Relaxed structures: Fm-3m HgF2(100) on Cmcm InVO4(011)

4 cells of HgF2(100) on 1 of InVO4(011), with [001] along [100]; the film is strained by +3.8% and −3.1% in the plane and −0.3% along its normal. The learned potential PET-MAD placed the film on the substrate, for up to three pairs of terminations. DFT then relaxed up to 6 Å on each side of the interface, with the rest of the substrate held and the rest of the film rigid, and the same atoms of each slab alone.

The interface (64 F, 32 Hg, 14 In, 56 O and 14 V atoms), relaxed in r2SCAN+rVV10:
180
Lattice="5.7511 0 0 0 10.7321 0 0 0 53.76" pbc="T T F"
O 0.003 0.245 6.835
O 5.748 5.44 6.752
O 1.383 2.78 6.926
O 4.359 2.771 6.925
V 5.75 1.93 7.421
In 2.875 3.681 8.024
In 0.002 9.443 8.084
V 5.749 5.78 8.292
O 5.745 7.505 8.472
O 1.517 5.099 9.002
O 4.231 5.096 9.003
O 5.748 1.923 9.1
O 1.41 10.138 9.519
O 4.34 10.137 9.517
O 2.875 2.272 9.609
O 2.875 7.787 9.556
V 2.875 9.35 10.104
In 2.874 5.903 10.53
In 5.75 0.582 10.693
V 2.874 2.469 11.246
O 2.874 4.084 11.622
O 2.877 9.427 11.756
O 1.405 1.71 11.875
O 4.345 1.712 11.875
O 1.481 6.748 12.036
O 4.269 6.746 12.036
O 0.001 4.409 12.185
O 0.001 9.783 12.183
V 0 5.993 12.669
In 0 2.563 13.255
In 2.876 7.929 13.255
V 0 9.865 13.84
O 0 0.725 14.335
O 0 6.094 14.333
O 1.476 9.095 14.444
O 4.275 9.095 14.444
O 1.4 3.44 14.671
O 4.351 3.44 14.671
O 2.876 1.078 14.78
O 2.876 6.441 14.782
V 2.876 2.669 15.275
In 0 4.605 15.86
In 2.876 9.971 15.86
V 2.876 6.541 16.446
O 2.876 2.77 16.938
O 2.876 8.133 16.941
O 1.4 5.771 17.05
O 4.351 5.771 17.05
O 1.476 0.116 17.276
O 4.275 0.116 17.276
O 0 3.117 17.387
O 0 8.486 17.385
V 0 10.078 17.88
In 2.876 1.282 18.466
In 0 6.648 18.466
V 0 3.218 19.051
O 0.003 4.804 19.536
O 0.008 10.184 19.534
O 4.274 2.451 19.65
O 1.473 2.443 19.653
O 1.413 7.517 19.885
O 4.367 7.514 19.893
O 2.877 5.16 20.015
O 2.883 10.538 20.006
V 2.888 6.749 20.499
In 2.862 3.313 21.073
In 0.023 8.698 21.054
V 2.899 10.623 21.665
O 2.885 1.48 22.137
O 2.907 6.84 22.158
O 4.38 9.84 22.234
O 1.428 9.836 22.258
O 0.019 1.849 22.544
O 1.473 4.18 22.539
O 4.267 4.177 22.486
O 0.066 7.193 22.574
V 5.739 3.411 23.107
In 0.029 0.032 23.628
In 2.904 5.348 23.694
V 0.07 7.264 24.221
O 5.746 8.896 24.736
F 4.169 0.706 24.76
O 5.634 3.438 24.771
O 4.429 6.364 24.793
O 1.456 6.43 24.86
F 1.259 0.804 25.118
F 2.822 3.965 25.271
F 2.765 9.182 25.718
Hg 3.359 1.845 26.351
Hg 0.581 4.531 26.443
Hg 3.355 7.261 26.563
Hg 0.814 9.788 26.696
F 2.008 3.031 27.747
F 5.067 0.461 27.767
F 4.819 3.125 27.771
F 1.892 5.729 27.759
F 4.796 5.839 27.797
F 2.235 0.453 27.938
F 5.014 8.497 27.866
F 2.072 8.348 28.173
Hg 0.592 1.774 29.188
Hg 3.462 4.402 29.155
Hg 3.557 9.841 29.233
Hg 0.555 7.082 29.301
F 2.008 3.077 30.537
F 2.118 5.726 30.543
F 2.085 0.406 30.604
F 4.962 0.421 30.583
F 4.886 3.101 30.588
F 4.937 5.752 30.58
F 4.863 8.481 30.604
F 1.992 8.422 30.712
Hg 3.486 1.744 31.972
Hg 0.611 4.427 31.972
Hg 3.486 7.11 31.972
Hg 0.611 9.793 31.972
F 2.048 0.403 33.352
F 4.924 0.403 33.352
F 2.048 3.086 33.352
F 4.924 3.086 33.352
F 2.048 5.769 33.352
F 4.924 5.769 33.352
F 2.048 8.452 33.352
F 4.924 8.452 33.352
Hg 0.611 1.744 34.733
Hg 3.486 4.427 34.733
Hg 0.611 7.11 34.733
Hg 3.486 9.793 34.733
F 2.048 0.403 36.113
F 4.924 0.403 36.113
F 2.048 3.086 36.113
F 4.924 3.086 36.113
F 2.048 5.769 36.113
F 4.924 5.769 36.113
F 2.048 8.452 36.113
F 4.924 8.452 36.113
Hg 3.486 1.744 37.493
Hg 0.611 4.427 37.493
Hg 3.486 7.11 37.493
Hg 0.611 9.793 37.493
F 2.048 0.403 38.873
F 4.924 0.403 38.873
F 2.048 3.086 38.873
F 4.924 3.086 38.873
F 2.048 5.769 38.873
F 4.924 5.769 38.873
F 2.048 8.452 38.873
F 4.924 8.452 38.873
Hg 0.611 1.744 40.254
Hg 3.486 4.427 40.254
Hg 0.611 7.11 40.254
Hg 3.486 9.793 40.254
F 2.048 0.403 41.634
F 4.924 0.403 41.634
F 2.048 3.086 41.634
F 4.924 3.086 41.634
F 2.048 5.769 41.634
F 4.924 5.769 41.634
F 2.048 8.452 41.634
F 4.924 8.452 41.634
Hg 3.478 1.735 43.009
Hg 0.602 4.418 43.009
Hg 3.478 7.101 43.009
Hg 0.602 9.784 43.009
F 4.929 0.443 44.4
F 1.958 0.469 44.356
F 2.054 3.127 44.4
F 4.834 3.153 44.356
F 1.958 5.836 44.356
F 4.929 5.809 44.4
F 2.054 8.492 44.4
F 4.834 8.519 44.356
Hg 0.833 1.582 45.821
Hg 3.709 4.265 45.821
Hg 0.833 6.948 45.821
Hg 3.709 9.631 45.821
F 2.462 0.086 46.944
F 5.337 2.769 46.944
F 2.462 5.452 46.944
F 5.337 8.135 46.944

The strained slab of Fm-3m HgF2(100) alone (64 F and 32 Hg atoms), relaxed in r2SCAN+rVV10:
96
Lattice="5.7511 0 0 0 10.7321 0 0 0 35.84" pbc="T T F"
F 2.211 5.355 7.06
F 2.137 2.196 7.152
F 2.389 8.491 7.182
F 5.133 10.724 7.164
Hg 3.686 1.432 8.246
Hg 1.017 4.146 8.155
Hg 3.348 7.057 8.338
Hg 0.75 9.69 8.318
F 5.387 3.046 9.215
F 4.698 5.759 9.344
F 2.015 0.37 9.722
F 4.83 8.499 9.701
F 4.884 0.512 9.831
F 2.475 3.004 9.849
F 1.893 8.483 9.785
F 1.867 5.759 9.854
Hg 0.727 1.762 11.064
Hg 3.499 4.485 11.079
Hg 0.532 7.108 11.059
Hg 3.503 9.792 11.119
F 4.982 3.056 12.304
F 4.868 5.716 12.352
F 2.118 0.407 12.469
F 4.984 0.379 12.499
F 2.055 3.097 12.521
F 2.004 5.801 12.53
F 4.978 8.386 12.453
F 2.102 8.469 12.488
Hg 3.505 1.743 13.828
Hg 0.63 4.426 13.828
Hg 3.505 7.109 13.828
Hg 0.63 9.792 13.828
F 2.067 0.402 15.208
F 4.943 0.402 15.208
F 2.067 3.085 15.208
F 4.943 3.085 15.208
F 2.067 5.768 15.208
F 4.943 5.768 15.208
F 2.067 8.451 15.208
F 4.943 8.451 15.208
Hg 0.63 1.743 16.589
Hg 3.505 4.426 16.589
Hg 0.63 7.109 16.589
Hg 3.505 9.792 16.589
F 2.067 0.402 17.969
F 4.943 0.402 17.969
F 2.067 3.085 17.969
F 4.943 3.085 17.969
F 2.067 5.768 17.969
F 4.943 5.768 17.969
F 2.067 8.451 17.969
F 4.943 8.451 17.969
Hg 3.505 1.743 19.349
Hg 0.63 4.426 19.349
Hg 3.505 7.109 19.349
Hg 0.63 9.792 19.349
F 2.067 0.402 20.73
F 4.943 0.402 20.73
F 2.067 3.085 20.73
F 4.943 3.085 20.73
F 2.067 5.768 20.73
F 4.943 5.768 20.73
F 2.067 8.451 20.73
F 4.943 8.451 20.73
Hg 0.63 1.743 22.11
Hg 3.505 4.426 22.11
Hg 0.63 7.109 22.11
Hg 3.505 9.792 22.11
F 2.067 0.402 23.49
F 4.943 0.402 23.49
F 2.067 3.085 23.49
F 4.943 3.085 23.49
F 2.067 5.768 23.49
F 4.943 5.768 23.49
F 2.067 8.451 23.49
F 4.943 8.451 23.49
Hg 3.497 1.734 24.865
Hg 0.621 4.417 24.865
Hg 3.497 7.1 24.865
Hg 0.621 9.783 24.865
F 1.978 0.469 26.212
F 4.853 3.152 26.212
F 1.978 5.835 26.212
F 4.853 8.518 26.212
F 4.949 0.443 26.256
F 2.073 3.126 26.256
F 4.949 5.809 26.256
F 2.073 8.492 26.256
Hg 0.853 1.581 27.677
Hg 3.728 4.264 27.677
Hg 0.853 6.947 27.677
Hg 3.728 9.63 27.677
F 2.481 0.085 28.8
F 5.356 2.768 28.8
F 2.481 5.451 28.8
F 5.356 8.134 28.8
